Relaxed structures from a DFT study of gaseous WBr3; name: tungsten tribromide

They can include metastable forms and fragments. An ion may have rearranged or come apart. Learned potentials proposed many of the starting structures.

The neutral form of WBr3 (3 Br and 1 W atoms, quartet), relaxed in ωB97X-D3(BJ):
4
pbc="F F F"
W 0 0 -0.001
Br -0.49 1.142 -2.036
Br -1.681 -0.224 1.676
Br 2.171 -0.917 0.361

The cation of WBr3 (3 Br and 1 W atoms, charge +1, triplet), relaxed in ωB97X-D3(BJ):
4
pbc="F F F"
W 0.021 -0.041 0.082
Br -0.455 1.071 -1.905
Br -1.73 -0.153 1.578
Br 2.164 -0.877 0.244

The anion of WBr3 (3 Br and 1 W atoms, charge -1, quintet), relaxed in ωB97X-D3(BJ):
4
pbc="F F F"
W -0.045 0.113 -0.198
Br -0.563 1.309 -2.326
Br -1.414 -0.428 1.832
Br 2.023 -0.993 0.691
